Relaxed structures from a DFT study of the aqueous cleavage of the Si-H bond of Si(OH)3-H by HF2⁻; 3 further explicit waters

They can include metastable forms and fragments. Learned potentials proposed many of the starting structures.

The reactants' complex (2 F, 11 H, 6 O and 1 Si atoms, charge -1, singlet), relaxed in B3LYP-D4 in a continuum of water:
20
pbc="F F F"
O 2.044 -1.765 -1.032
Si 1.717 -1.51 0.559
O 0.159 -1.876 0.926
O 2.112 0.013 1.016
H 2.563 -2.447 1.311
F -0.543 1.18 -1.847
F 1.19 0.03 -2.82
O -1.847 -0.494 -0.271
O 0.386 2.003 0.57
O -1.849 1.095 1.984
H 1.742 -1.109 -1.705
H -0.583 -1.406 0.467
H 1.471 0.765 0.858
H 0.375 0.578 -2.378
H -1.436 0.108 -0.943
H -2.554 -0.975 -0.727
H 0.063 1.8 -0.338
H -0.385 1.792 1.145
H -2.593 1.715 2.008
H -2.033 0.502 1.219

The products' complex (2 F, 11 H, 6 O and 1 Si atoms, charge -1, singlet), relaxed in B3LYP-D4 in a continuum of water:
20
pbc="F F F"
O 0.118 0.142 -2.074
Si 0.598 -1.328 -1.584
O -0.675 -2.317 -1.361
O 1.629 -1.277 -0.337
H -2.429 1.38 0.39
F 0.504 -0.827 1.87
F 1.411 -2.005 -2.804
O -1.785 -1.704 1.01
O 1.018 2.298 -0.819
O 0.411 1.755 1.764
H 0.494 0.953 -1.623
H -1.189 -2.152 -0.523
H 1.231 -1.101 0.581
H -2.37 1.081 -0.307
H -0.949 -1.347 1.424
H -2.352 -0.927 0.888
H 1.98 2.39 -0.891
H 0.843 2.132 0.146
H 0.455 0.759 1.851
H 1.058 2.096 2.399

An intermediate (2 F, 11 H, 6 O and 1 Si atoms, charge -1, singlet), relaxed in B3LYP-D4 in a continuum of water:
20
pbc="F F F"
O -0.233 -1.353 -1.426
Si -0.141 -1.669 0.235
O 1.222 -0.552 0.403
O -1.108 -0.73 1.263
H 0.708 -2.753 0.782
F 2.588 -0.599 2.355
F -1.452 -2.834 0.077
O 0.882 2.111 -0.337
O -0.056 1.046 -2.721
O -1.336 1.985 1.325
H -0.936 -1.857 -1.863
H 1.103 0.39 0.13
H -1.993 -1.104 1.39
H 1.981 -0.58 1.501
H 0.543 1.876 -1.231
H 0.079 2.212 0.224
H -0.09 0.154 -2.293
H 0.635 0.975 -3.396
H -1.254 0.999 1.356
H -1.141 2.283 2.227
